Relaxed structures from a DFT study of self-trapped holes (a peroxide at charge +2) in amorphous In-Ga-Zn oxide (In:Ga:Zn = 4:2:3)

They can include metastable forms and reference structures, such as a clean host or a free molecule. Learned potentials proposed many of the starting structures, and made any amorphous part.

A periodic cell (Ga16In32O96Zn24, charge +2), relaxed in r2SCAN:
168
Lattice="12.9333 0 0 0 12.9333 0 0 0 12.9333" pbc="T T T"
O 4.677 5.584 0.001
In 5.125 7.751 0.038
Zn 3.509 1.926 0.223
Zn 2.886 4.771 0.272
O 5.285 0.964 0.458
Ga 11.342 8.192 0.481
O 1.96 0.724 0.615
Zn 9.926 1.186 0.562
Zn 8.813 10.511 0.634
O 1.344 5.809 0.707
O 0.194 8.665 0.663
Ga 7.002 1.565 0.788
In 11.633 11.468 1.009
O 7.025 3.325 1.106
O 9.654 12.274 1.206
O 8.847 5.676 1.29
Zn 5.472 4.411 1.413
Zn 1.796 7.585 1.375
In 3.396 10.291 1.447
O 3.725 3.453 1.518
O 6.515 8.281 1.453
O 0.154 2.585 1.589
O 3.63 8.188 1.621
O 11.696 4.941 1.808
O 9.794 2.519 2.039
O 10.607 7.738 2.1
Zn 5.332 12.905 2.247
Zn 1.02 0.906 2.313
Ga 11.518 3.129 2.273
Zn 7.531 6.882 2.264
O 5.189 10.965 2.292
O 7.238 0.599 2.364
Ga 10.323 5.982 2.407
O 12.486 12.682 2.432
Zn 0.534 5.385 2.468
O 8.212 10.43 2.451
In 8.19 3.889 2.728
Ga 6.545 9.607 2.697
O 6.566 5.316 2.84
O 11.342 10.24 2.804
Zn 0.148 9.11 2.862
O 1.87 10.2 2.876
Ga 8.45 12.263 2.902
O 0.888 7.241 3.145
In 3.142 3.384 3.505
Zn 4.078 8.015 3.631
In 9.82 9.022 3.684
O 1.943 1.688 3.822
O 8.008 8.049 3.759
O 1.355 4.421 3.946
O 9.633 5.168 3.925
O 3.82 6.033 3.861
O 9.829 12.773 4.034
O 11.627 2.718 4.058
O 5.077 3.259 4.126
O 4.856 0.31 4.155
In 11.979 11.795 4.243
O 5.594 9.226 4.287
O 7.966 2.738 4.547
Zn 6.164 1.725 4.63
In 9.883 1.841 4.594
In 5.525 5.154 4.649
O 7.468 11.827 4.644
Zn 0.453 2.776 4.718
In 1.98 6.347 4.84
O 10.864 7.477 4.915
O 12.763 9.751 4.88
In 1.882 10.207 5.006
In 5.513 11.326 5.031
O 2.952 8.336 5.234
O 0.981 12.254 5.173
In 2.878 0.439 5.255
Zn 6.875 8.038 5.335
Ga 10.338 5.817 5.538
O 3.519 11.359 5.631
O 9.743 9.806 5.712
Ga 12.194 8.33 5.815
O 6.556 6.24 5.946
In 9.163 11.786 5.94
O 11.232 12.414 6.137
O 3.409 2.208 6.202
O 0.646 7.247 6.164
O 11.7 4.867 6.303
O 0.188 2.008 6.541
O 2.192 4.929 6.622
O 6.351 1.898 6.659
O 9.777 2.263 6.69
Zn 7.957 2.967 6.713
Zn 1.801 2.987 7.121
O 9.326 6.447 7.053
O 7.151 8.841 7.083
In 0.118 12.812 7.072
Zn 2.786 8.317 7.193
In 9.268 8.579 7.32
O 1.578 9.968 7.291
O 5.588 11.456 7.291
Ga 4.724 2.514 7.469
In 11.585 3.116 7.538
O 4.898 4.379 7.543
O 2.201 0.114 7.591
In 0.329 5.805 7.563
Zn 6.45 5.591 7.708
O 11.633 8.526 7.716
O 8.38 12.561 7.656
Zn 6.534 0.197 7.807
In 3.29 11.246 7.807
Ga 5.922 9.773 8.046
Ga 3.316 5.121 8.15
Zn 9.598 0.929 8.262
O 4.116 9.339 8.283
O 7.905 4.228 8.353
O 2.378 6.848 8.367
O 11.808 7.223 8.429
O 0.398 4.002 8.537
Ga 9.377 5.478 8.64
O 4.982 1.143 8.794
O 2.842 3.003 8.816
In 0.258 9.818 8.896
O 12.561 11.781 8.851
O 10.697 4.331 9.025
O 11.202 1.565 9.149
O 6.082 6.489 9.31
O 8.969 9.133 9.267
In 2.743 0.989 9.413
O 8.2 1.578 9.649
O 6.192 9.619 9.869
O 3.005 11.593 9.925
Ga 7.757 3.327 10.048
O 3.303 5.284 10.078
O 9.119 6.536 10.116
In 7.434 7.88 10.108
In 1.481 4.068 10.312
Ga 2.329 7.094 10.257
O 1.64 8.946 10.285
Zn 11.901 7.274 10.436
O 11.928 9.241 10.533
In 11.939 12.916 10.518
O 9.915 12.146 10.622
O 0.93 0.951 10.707
In 10.831 3.057 10.707
O 0.705 6.239 10.686
In 3.662 9.728 10.692
O 6.057 3.356 10.753
In 9.999 10.061 10.791
O 6.683 12.424 10.833
Ga 8.412 0.204 10.914
In 5.521 1.27 10.889
In 5.28 5.418 10.91
O 3.827 7.686 11.241
O 3.581 0.933 11.339
O 8.996 3.906 11.306
Ga 6.481 10.664 11.385
O 12.553 3.855 11.55
O 6.95 6.806 11.901
Zn 0.589 9.685 11.937
O 8.116 10.045 11.88
In 2.017 12.377 11.878
O 11.321 1.437 12.107
O 2.255 3.307 12.086
In 8.905 5.84 12.129
O 12.792 11.622 12.132
O 11.088 6.744 12.237
O 5.083 9.961 12.332
O 8.257 1.187 12.446
In 0.486 2.143 12.547
Zn 12.745 5.552 12.483
O 2.43 10.461 12.553
O 10.566 9.793 12.913

A periodic cell (Ga16In32O96Zn24, charge +2), relaxed in HSE06:
168
Lattice="12.9333 0 0 0 12.9333 0 0 0 12.9333" pbc="T T T"
In 5.119 7.767 0.011
Zn 3.497 1.935 0.207
Zn 2.891 4.774 0.259
O 5.297 1.002 0.417
Ga 11.341 8.194 0.488
O 1.962 0.727 0.607
Zn 9.933 1.182 0.559
Zn 8.824 10.542 0.642
O 1.342 5.796 0.715
O 0.19 8.676 0.672
Ga 7.016 1.565 0.779
In 11.634 11.449 1.034
O 7.04 3.317 1.121
O 9.682 12.277 1.238
O 8.852 5.692 1.28
Zn 5.491 4.418 1.377
Zn 1.785 7.573 1.371
O 3.739 3.463 1.513
O 6.466 8.278 1.471
In 3.303 10.293 1.46
O 0.114 2.54 1.571
O 3.612 8.214 1.596
O 11.7 4.935 1.828
O 9.791 2.531 2.033
O 10.639 7.729 2.114
O 5.112 11 2.17
Zn 5.325 12.922 2.228
O 7.229 0.579 2.341
Zn 1.013 0.894 2.304
Ga 11.51 3.13 2.277
Zn 7.53 6.907 2.272
Ga 10.322 5.981 2.401
O 8.142 10.448 2.434
Zn 0.535 5.393 2.482
O 12.532 12.61 2.456
Ga 6.444 9.699 2.593
In 8.201 3.898 2.725
O 6.575 5.312 2.824
O 11.32 10.227 2.842
Zn 0.141 9.094 2.895
O 1.854 10.195 2.919
Ga 8.44 12.262 2.923
O 0.905 7.236 3.154
In 3.136 3.367 3.478
Zn 4.071 8.052 3.625
In 9.834 8.993 3.713
O 1.953 1.679 3.82
O 3.821 6.078 3.842
O 8.089 7.959 3.799
O 1.38 4.416 3.945
O 9.649 5.163 3.921
O 9.819 12.785 4.05
O 11.625 2.694 4.051
O 4.859 0.303 4.15
O 5.034 3.284 4.183
O 5.611 9.29 4.231
In 11.998 11.77 4.263
O 7.971 2.744 4.531
Zn 6.15 1.745 4.63
In 9.877 1.846 4.587
In 5.514 5.188 4.602
Zn 0.452 2.77 4.712
O 7.472 11.846 4.662
In 2.005 6.349 4.838
O 10.892 7.479 4.939
O 12.783 9.745 4.904
In 1.894 10.209 5.042
In 5.533 11.348 5.074
O 0.998 12.251 5.199
In 2.882 0.43 5.254
Zn 6.881 8.064 5.299
O 2.965 8.348 5.25
Ga 10.34 5.825 5.536
O 9.739 9.804 5.726
O 3.533 11.369 5.651
Ga 12.221 8.324 5.836
O 6.442 6.288 5.948
In 9.179 11.783 5.939
O 11.254 12.382 6.133
O 3.409 2.157 6.248
O 0.664 7.225 6.15
O 11.687 4.865 6.308
O 0.19 2.013 6.548
O 2.196 4.914 6.629
O 6.367 1.878 6.654
O 9.791 2.252 6.675
Zn 7.972 2.952 6.714
O 7.163 8.872 7.046
Zn 1.805 2.976 7.133
O 9.325 6.45 7.053
In 0.121 12.818 7.079
Zn 2.811 8.317 7.218
In 9.263 8.58 7.32
O 1.593 9.962 7.312
O 5.595 11.461 7.299
Ga 4.754 2.491 7.459
In 11.587 3.117 7.537
In 0.332 5.795 7.537
O 2.188 0.101 7.628
O 4.884 4.341 7.602
O 8.403 12.556 7.647
Zn 6.414 5.581 7.695
O 11.675 8.506 7.729
Zn 6.553 0.189 7.824
In 3.288 11.25 7.826
Ga 5.936 9.773 8.035
Ga 3.298 5.087 8.172
Zn 9.616 0.927 8.261
O 7.888 4.223 8.339
O 4.133 9.361 8.303
O 2.389 6.832 8.371
O 11.85 7.235 8.424
O 0.363 4.037 8.552
Ga 9.362 5.464 8.628
O 4.982 1.157 8.806
O 2.772 3.011 8.856
In 0.257 9.834 8.902
O 12.564 11.788 8.852
O 10.644 4.28 9.006
O 11.221 1.561 9.148
O 6.096 6.467 9.321
O 9.02 9.073 9.279
In 2.734 1.002 9.418
O 8.221 1.582 9.646
O 6.293 9.609 9.823
O 3 11.588 9.937
Ga 7.762 3.324 10.04
O 3.301 5.28 10.093
O 9.106 6.495 10.116
In 7.449 7.851 10.101
In 1.457 4.084 10.317
Ga 2.327 7.092 10.251
O 1.62 8.947 10.283
Zn 11.924 7.294 10.44
O 11.92 9.261 10.531
In 11.937 12.914 10.521
O 9.918 12.146 10.604
O 0.922 0.94 10.72
In 10.828 3.048 10.697
O 0.714 6.242 10.704
In 3.621 9.735 10.711
O 6.071 3.346 10.762
In 9.994 10.069 10.792
O 6.68 12.438 10.809
Ga 8.413 0.202 10.903
In 5.51 1.269 10.898
In 5.281 5.4 10.896
O 3.801 7.701 11.243
O 3.572 0.934 11.324
O 8.998 3.899 11.303
Ga 6.497 10.663 11.331
O 12.538 3.852 11.544
O 6.964 6.819 11.901
Zn 0.565 9.702 11.94
O 8.133 10.111 11.879
In 2.008 12.391 11.874
O 11.317 1.441 12.09
O 2.229 3.311 12.086
In 8.898 5.826 12.124
O 11.093 6.755 12.239
O 12.779 11.633 12.153
O 5.103 9.938 12.254
O 8.265 1.159 12.448
In 0.474 2.143 12.536
Zn 12.742 5.55 12.484
O 2.421 10.486 12.55
O 4.686 5.592 12.908
O 10.568 9.793 12.924

A periodic cell (Ga16In32O96Zn24, charge +1, net moment 1 μB), relaxed in r2SCAN:
168
Lattice="12.9333 0 0 0 12.9333 0 0 0 12.9333" pbc="T T T"
In 5.148 7.742 0.031
Zn 3.555 1.935 0.188
Zn 2.89 4.771 0.262
Ga 11.348 8.217 0.491
O 1.988 0.735 0.561
O 5.21 0.904 0.616
Zn 9.904 1.195 0.559
O 0.207 8.672 0.671
Zn 8.808 10.567 0.664
Ga 6.927 1.526 0.816
O 1.356 5.788 0.765
In 11.643 11.49 1.006
O 6.999 3.298 1.093
O 8.846 5.657 1.291
O 9.666 12.299 1.251
Zn 5.462 4.409 1.406
Zn 1.81 7.576 1.391
O 6.545 8.28 1.436
In 3.452 10.265 1.429
O 3.719 3.459 1.522
O 0.17 2.584 1.565
O 3.654 8.158 1.633
O 11.717 4.964 1.801
O 9.816 2.542 2.025
O 10.57 7.751 2.084
Ga 11.543 3.142 2.247
Zn 1.055 0.899 2.267
Zn 7.523 6.864 2.267
Zn 5.276 12.855 2.287
Ga 10.328 5.995 2.402
O 5.223 10.912 2.351
O 12.517 12.687 2.438
O 7.217 0.649 2.458
Zn 0.558 5.381 2.52
O 8.218 10.456 2.488
In 8.19 3.902 2.686
O 6.547 5.309 2.837
Ga 6.592 9.539 2.755
O 11.357 10.245 2.776
Zn 0.178 9.114 2.857
O 1.929 10.18 2.877
Ga 8.435 12.286 2.941
O 0.909 7.238 3.17
In 3.166 3.382 3.523
Zn 4.067 7.984 3.663
O 7.963 8.093 3.732
In 9.814 9.043 3.658
O 1.953 1.675 3.788
O 9.618 5.21 3.916
O 3.808 5.999 3.922
O 11.647 2.768 4.04
O 1.364 4.402 3.98
O 9.847 12.79 4.04
O 4.819 0.276 4.166
O 5.103 3.225 4.152
In 12.003 11.775 4.238
O 5.588 9.194 4.334
Zn 6.258 1.652 4.461
In 9.905 1.869 4.537
O 8.005 2.772 4.503
Zn 0.473 2.728 4.699
In 5.538 5.13 4.681
O 7.442 11.913 4.679
O 12.794 9.74 4.824
In 1.954 6.342 4.898
O 10.872 7.521 4.876
In 1.899 10.188 5.015
In 5.501 11.299 5.027
In 2.874 0.421 5.236
O 0.994 12.253 5.184
O 2.942 8.305 5.274
Zn 6.899 8.035 5.384
Ga 10.291 5.891 5.534
O 9.629 9.861 5.624
O 3.514 11.345 5.657
O 6.606 6.23 5.934
Ga 12.156 8.399 5.854
In 9.176 11.852 5.94
O 11.269 12.329 6.143
O 3.342 2.231 6.153
O 0.578 7.253 6.202
O 11.584 4.885 6.357
O 6.374 1.797 6.496
O 0.153 2 6.537
O 9.775 2.127 6.645
Zn 7.975 2.943 6.648
O 2.099 4.911 6.66
Zn 1.745 2.976 7.113
O 9.342 6.562 7.067
O 7.168 8.86 7.124
In 0.125 12.793 7.092
Ga 4.804 2.527 7.235
Zn 2.762 8.311 7.242
In 9.325 8.708 7.331
O 1.576 9.974 7.294
O 5.569 11.444 7.297
O 4.852 4.386 7.404
In 11.509 3.08 7.521
O 2.203 0.14 7.611
In 0.27 5.797 7.584
O 11.541 8.841 7.572
Zn 6.534 0.177 7.694
Zn 6.522 5.534 7.702
O 8.376 12.513 7.697
In 3.265 11.254 7.83
Ga 5.913 9.775 8.068
O 7.737 4.088 8.18
Ga 3.294 5.056 8.163
Zn 9.559 0.912 8.316
O 4.102 9.345 8.312
O 2.338 6.818 8.385
O 4.947 1.224 8.638
O 0.212 4.018 8.624
Ga 9.941 5.829 8.669
O 2.703 3.101 8.824
O 11.651 6.733 8.759
In 0.16 9.751 8.836
O 12.6 11.765 8.876
O 10.331 4.091 8.96
O 11.197 1.517 9.164
O 6.031 6.495 9.255
O 8.962 9.119 9.311
In 2.776 1.079 9.395
O 8.159 1.577 9.695
Ga 7.878 3.43 9.899
O 6.183 9.613 9.894
In 7.415 7.837 10.038
O 3.077 11.632 9.954
O 3.342 5.289 10.079
O 9.07 6.485 10.138
In 1.43 4.132 10.332
Ga 2.372 7.095 10.267
O 1.632 8.949 10.253
In 11.957 12.894 10.525
In 5.631 1.383 10.645
Zn 12.042 7.267 10.564
O 11.929 9.222 10.571
O 9.917 12.145 10.635
O 0.97 0.947 10.698
In 10.823 3.027 10.715
O 6.159 3.429 10.682
In 3.663 9.733 10.689
O 0.81 6.235 10.841
In 9.987 10.054 10.822
O 6.651 12.445 10.785
Ga 8.395 0.18 10.941
In 5.315 5.41 10.891
O 3.72 1.032 11.278
O 3.843 7.712 11.253
O 8.994 3.863 11.353
Ga 6.458 10.694 11.389
O 12.51 3.869 11.578
In 2.09 12.393 11.834
O 6.94 6.805 11.873
Zn 0.606 9.705 11.923
O 8.108 10.162 11.91
O 11.328 1.417 12.117
O 2.241 3.319 12.074
In 8.891 5.81 12.125
O 12.809 11.633 12.14
O 11.102 6.737 12.291
O 5.076 9.979 12.359
O 8.206 1.098 12.511
In 0.499 2.134 12.522
Zn 12.709 5.507 12.612
O 2.438 10.473 12.552
O 4.682 5.579 12.92
O 10.554 9.81 12.93

A periodic cell (Ga16In32O96Zn24, charge +1, net moment 1 μB), relaxed in HSE06:
168
Lattice="12.9333 0 0 0 12.9333 0 0 0 12.9333" pbc="T T T"
In 5.143 7.754 0.007
Zn 3.547 1.929 0.188
Zn 2.896 4.772 0.243
Zn 9.905 1.197 0.549
Ga 11.342 8.22 0.501
O 1.977 0.743 0.554
O 5.209 0.919 0.618
O 0.199 8.682 0.683
Zn 8.819 10.597 0.663
Ga 6.929 1.515 0.817
O 1.358 5.78 0.76
In 11.642 11.472 1.031
O 7.006 3.282 1.107
O 8.851 5.662 1.276
O 9.695 12.306 1.268
Zn 5.476 4.411 1.374
Zn 1.8 7.567 1.385
O 6.508 8.267 1.442
O 0.13 2.545 1.55
O 3.725 3.472 1.514
In 3.402 10.259 1.451
O 3.639 8.171 1.609
O 11.721 4.96 1.826
O 9.811 2.558 2.009
O 10.57 7.746 2.09
Zn 1.041 0.89 2.26
Ga 11.531 3.144 2.251
Zn 7.524 6.872 2.261
O 5.191 10.908 2.276
Zn 5.286 12.841 2.284
O 7.214 0.626 2.446
Ga 10.325 5.991 2.392
Zn 0.563 5.387 2.522
O 8.19 10.467 2.472
O 12.558 12.616 2.462
In 8.197 3.897 2.682
Ga 6.559 9.569 2.715
O 6.56 5.298 2.822
O 11.346 10.229 2.811
Zn 0.182 9.105 2.888
O 1.934 10.166 2.921
Ga 8.43 12.281 2.957
O 0.925 7.232 3.175
In 3.155 3.361 3.493
Zn 4.05 8.017 3.662
O 7.97 8.091 3.728
In 9.81 9.027 3.675
O 1.958 1.663 3.786
O 9.616 5.218 3.911
O 3.81 6.041 3.915
O 11.639 2.742 4.033
O 1.387 4.395 3.972
O 9.833 12.8 4.054
O 4.823 0.26 4.172
O 5.063 3.243 4.181
O 5.586 9.234 4.308
In 12.018 11.751 4.258
Zn 6.232 1.672 4.478
O 8.009 2.767 4.491
In 9.9 1.868 4.55
In 5.527 5.153 4.635
Zn 0.467 2.722 4.693
O 7.447 11.89 4.688
In 1.972 6.34 4.897
O 10.878 7.522 4.885
O 12.808 9.736 4.858
In 1.905 10.189 5.052
In 5.512 11.307 5.063
In 2.877 0.412 5.233
O 1.007 12.249 5.21
O 2.941 8.313 5.294
Zn 6.888 8.042 5.365
Ga 10.295 5.891 5.529
O 9.648 9.853 5.641
O 3.52 11.352 5.681
O 6.533 6.245 5.929
Ga 12.168 8.381 5.863
In 9.188 11.837 5.934
O 11.281 12.322 6.134
O 3.34 2.183 6.187
O 0.58 7.223 6.181
O 11.579 4.888 6.359
O 6.373 1.799 6.506
O 0.154 2.007 6.541
O 9.79 2.145 6.643
Zn 7.98 2.934 6.657
O 2.112 4.911 6.661
Zn 1.754 2.974 7.122
O 9.343 6.566 7.06
O 7.174 8.876 7.098
In 0.122 12.804 7.096
Ga 4.8 2.513 7.252
Zn 2.786 8.319 7.264
In 9.318 8.704 7.33
O 1.582 9.969 7.324
O 5.579 11.443 7.299
In 11.521 3.092 7.525
O 4.842 4.359 7.452
In 0.275 5.794 7.572
O 11.562 8.779 7.604
O 2.185 0.125 7.654
Zn 6.548 0.172 7.698
Zn 6.505 5.513 7.691
O 8.397 12.526 7.671
In 3.26 11.259 7.852
Ga 5.926 9.775 8.063
O 7.748 4.087 8.186
Ga 3.285 5.046 8.173
Zn 9.576 0.92 8.31
O 4.116 9.37 8.334
O 2.343 6.816 8.386
O 4.946 1.216 8.65
O 0.223 4.038 8.615
Ga 9.951 5.84 8.66
O 11.658 6.79 8.716
O 2.685 3.092 8.847
In 0.16 9.773 8.852
O 12.584 11.774 8.871
O 10.373 4.117 8.96
O 11.213 1.532 9.163
O 6.06 6.473 9.266
O 8.998 9.088 9.312
In 2.76 1.084 9.406
O 8.185 1.579 9.692
Ga 7.869 3.419 9.897
O 6.268 9.601 9.858
In 7.437 7.817 10.032
O 3.059 11.621 9.972
O 3.339 5.289 10.081
O 9.099 6.486 10.142
In 1.42 4.138 10.327
Ga 2.362 7.094 10.261
O 1.61 8.952 10.265
In 11.952 12.9 10.527
In 5.611 1.375 10.644
Zn 12.035 7.292 10.556
O 11.917 9.248 10.568
O 9.917 12.152 10.616
O 0.962 0.936 10.71
In 10.823 3.033 10.703
O 6.156 3.409 10.687
In 3.622 9.738 10.714
O 0.8 6.236 10.823
In 9.981 10.069 10.818
O 6.646 12.459 10.769
Ga 8.393 0.182 10.934
In 5.316 5.396 10.875
O 3.71 1.027 11.272
O 8.998 3.872 11.33
O 3.816 7.721 11.254
Ga 6.468 10.692 11.343
O 12.507 3.866 11.567
In 2.079 12.402 11.841
O 6.958 6.809 11.865
Zn 0.584 9.723 11.938
O 8.122 10.226 11.902
O 11.322 1.43 12.096
O 2.222 3.324 12.065
In 8.889 5.804 12.115
O 12.794 11.645 12.159
O 11.115 6.749 12.294
O 5.088 9.958 12.289
O 8.202 1.077 12.514
In 0.49 2.141 12.512
Zn 12.721 5.515 12.587
O 2.437 10.498 12.571
O 4.694 5.584 12.891
O 10.555 9.811 12.932

A periodic cell (Ga16In32O96Zn24, charge +1, net moment 1 μB), relaxed in r2SCAN:
168
Lattice="12.9333 0 0 0 12.9333 0 0 0 12.9333" pbc="T T T"
In 5.159 7.743 0.014
Zn 3.554 1.937 0.191
Zn 2.894 4.777 0.313
Zn 9.892 1.195 0.533
Ga 11.341 8.225 0.49
O 1.995 0.725 0.562
O 5.201 0.896 0.602
O 0.205 8.669 0.666
Zn 8.797 10.573 0.676
Ga 6.917 1.522 0.795
O 1.351 5.78 0.791
In 11.632 11.496 1.002
O 7.006 3.294 1.071
O 9.657 12.311 1.245
O 8.856 5.642 1.277
Zn 5.472 4.408 1.378
Zn 1.815 7.576 1.39
O 6.561 8.291 1.409
In 3.471 10.256 1.404
O 3.74 3.458 1.548
O 0.167 2.578 1.57
O 3.667 8.146 1.629
O 11.723 4.967 1.795
O 9.813 2.536 2.017
O 10.559 7.752 2.079
Ga 11.539 3.143 2.237
Zn 7.535 6.866 2.229
Zn 1.066 0.887 2.265
Zn 5.266 12.844 2.268
O 7.207 0.66 2.443
Ga 10.33 5.999 2.399
O 5.229 10.902 2.367
O 12.517 12.692 2.43
Zn 0.562 5.382 2.544
O 8.21 10.463 2.501
In 8.193 3.909 2.665
O 6.549 5.314 2.805
Zn 0.186 9.125 2.834
Ga 6.602 9.515 2.765
O 11.345 10.249 2.756
O 1.956 10.179 2.857
Ga 8.421 12.293 2.933
O 0.914 7.241 3.171
In 3.188 3.397 3.548
Zn 4.069 7.987 3.669
O 7.951 8.079 3.711
In 9.81 9.041 3.654
O 1.959 1.688 3.776
O 9.631 5.224 3.92
O 3.798 5.995 3.947
O 11.629 2.785 4.035
O 1.373 4.407 4.002
O 9.847 12.777 4.018
O 4.801 0.287 4.141
O 5.119 3.234 4.204
In 12.006 11.768 4.222
Zn 6.274 1.63 4.424
O 5.605 9.187 4.352
In 9.886 1.855 4.48
O 8 2.78 4.479
Zn 0.463 2.718 4.655
In 5.566 5.159 4.651
O 7.42 11.998 4.68
O 12.822 9.752 4.767
In 1.933 6.369 4.909
O 10.899 7.549 4.879
In 1.914 10.195 4.999
In 5.501 11.303 5
In 2.872 0.42 5.215
O 0.999 12.263 5.167
O 2.947 8.308 5.277
Zn 6.956 8.046 5.414
Ga 10.32 5.918 5.537
O 9.487 9.855 5.574
O 3.524 11.355 5.649
O 6.627 6.223 5.938
Ga 12.161 8.472 5.873
In 9.175 11.854 5.924
O 3.34 2.245 6.128
O 11.271 12.33 6.122
O 0.572 7.29 6.223
O 11.61 4.865 6.339
O 6.381 1.77 6.478
O 0.153 2.001 6.512
O 9.747 2.064 6.598
Zn 7.978 2.93 6.617
O 2.025 4.915 6.707
Zn 1.755 2.968 7.02
O 9.407 6.571 7.081
In 0.127 12.765 7.083
Ga 4.827 2.532 7.178
Zn 2.75 8.338 7.249
O 7.194 8.819 7.182
In 9.409 8.738 7.347
O 1.583 9.999 7.279
O 5.572 11.443 7.293
In 11.461 3.019 7.427
O 4.807 4.375 7.436
O 11.525 9.079 7.473
O 2.205 0.163 7.59
In 0.219 5.821 7.592
Zn 6.543 0.163 7.667
Zn 6.521 5.51 7.697
O 8.377 12.478 7.698
In 3.264 11.269 7.825
Ga 5.924 9.775 8.067
O 7.727 4.051 8.159
Ga 3.267 5.098 8.17
Zn 9.558 0.867 8.323
O 4.105 9.363 8.316
O 2.359 6.833 8.396
O 4.882 1.279 8.616
O 0.166 3.959 8.701
Ga 10.028 5.824 8.683
O 2.465 3.13 8.84
In 0.106 9.736 8.792
O 10.354 4.034 8.899
O 11.715 6.561 8.878
O 12.655 11.778 8.889
O 11.205 1.49 9.127
O 5.999 6.479 9.231
O 8.989 9.075 9.339
In 2.735 1.085 9.392
O 8.141 1.557 9.674
Ga 7.886 3.413 9.886
O 6.191 9.601 9.895
In 7.415 7.805 9.979
O 3.09 11.66 9.95
O 3.351 5.261 10.08
O 9.022 6.403 10.1
O 1.632 8.961 10.224
Ga 2.379 7.128 10.273
In 1.437 4.206 10.447
In 11.957 12.88 10.517
In 5.62 1.388 10.609
Zn 12.069 7.255 10.586
O 11.933 9.219 10.582
O 9.913 12.147 10.604
O 0.962 0.947 10.713
In 10.849 3.007 10.678
O 6.171 3.427 10.678
In 3.66 9.746 10.67
In 9.988 10.053 10.828
O 6.622 12.446 10.75
Ga 8.375 0.156 10.924
In 5.325 5.403 10.886
O 0.866 6.254 10.918
O 3.861 7.723 11.238
O 3.709 1.071 11.261
O 9.025 3.84 11.323
Ga 6.447 10.696 11.378
O 12.505 3.878 11.597
O 6.942 6.797 11.85
In 2.087 12.388 11.833
Zn 0.596 9.704 11.901
O 8.11 10.241 11.91
O 11.327 1.416 12.103
O 2.242 3.314 12.134
In 8.897 5.794 12.102
O 12.802 11.636 12.144
O 11.087 6.736 12.304
O 5.065 9.991 12.357
O 8.193 1.084 12.491
In 0.491 2.119 12.53
O 2.433 10.465 12.536
Zn 12.668 5.503 12.677
O 4.679 5.579 12.912
O 10.538 9.812 12.931
